Relaxed structures from a DFT study of gaseous AlH2(NMe3); name: dihydrido(trimethylamine)aluminium

They can include metastable forms and fragments. An ion may have rearranged or come apart. Learned potentials proposed many of the starting structures.

The neutral form of AlH2(NMe3) (1 Al, 3 C, 11 H and 1 N atoms, doublet), relaxed in ωB97X-D3(BJ):
16
pbc="F F F"
Al -1.138 -1.28 1.169
H -0.556 -2.653 0.556
H -0.539 -0.81 2.591
C 1.345 -0.2 0.171
N -0.096 0.041 -0.036
C -0.453 -0.205 -1.446
C -0.439 1.423 0.349
H 1.588 -0.042 1.231
H 1.948 0.483 -0.453
H 1.577 -1.241 -0.091
H -1.531 -0.042 -1.581
H -0.221 -1.248 -1.699
H 0.108 0.472 -2.114
H 0.122 2.149 -0.265
H -0.197 1.571 1.409
H -1.517 1.581 0.209

The cation of AlH2(NMe3) (1 Al, 3 C, 11 H and 1 N atoms, charge +1, singlet), relaxed in ωB97X-D3(BJ):
16
pbc="F F F"
Al -0.764 -1.317 1.199
H -0.957 -2.686 0.474
H -0.92 -0.735 2.638
C 1.433 -0.155 0.127
N -0.043 0.02 -0.018
C -0.452 -0.244 -1.427
C -0.436 1.399 0.389
H 1.729 0.034 1.171
H 1.963 0.558 -0.523
H 1.717 -1.177 -0.167
H -1.542 -0.137 -1.52
H -0.162 -1.264 -1.712
H 0.039 0.479 -2.097
H 0.055 2.134 -0.267
H -0.135 1.578 1.43
H -1.526 1.512 0.303

The anion of AlH2(NMe3) (1 Al, 3 C, 11 H and 1 N atoms, charge -1, singlet), relaxed in ωB97X-D3(BJ):
16
pbc="F F F"
Al -0.876 -1.999 0.687
H 0.386 -2.664 -0.243
H 0.029 -1.694 2.097
C 1.333 0.139 0.149
N -0.114 0.049 -0.037
C -0.46 0.163 -1.452
C -0.8 1.069 0.752
H 1.565 -0.004 1.212
H 1.723 1.122 -0.197
H 1.815 -0.674 -0.41
H -1.548 0.053 -1.567
H 0.023 -0.658 -2.003
H -0.133 1.138 -1.873
H -0.492 2.093 0.448
H -0.565 0.914 1.815
H -1.886 0.953 0.624
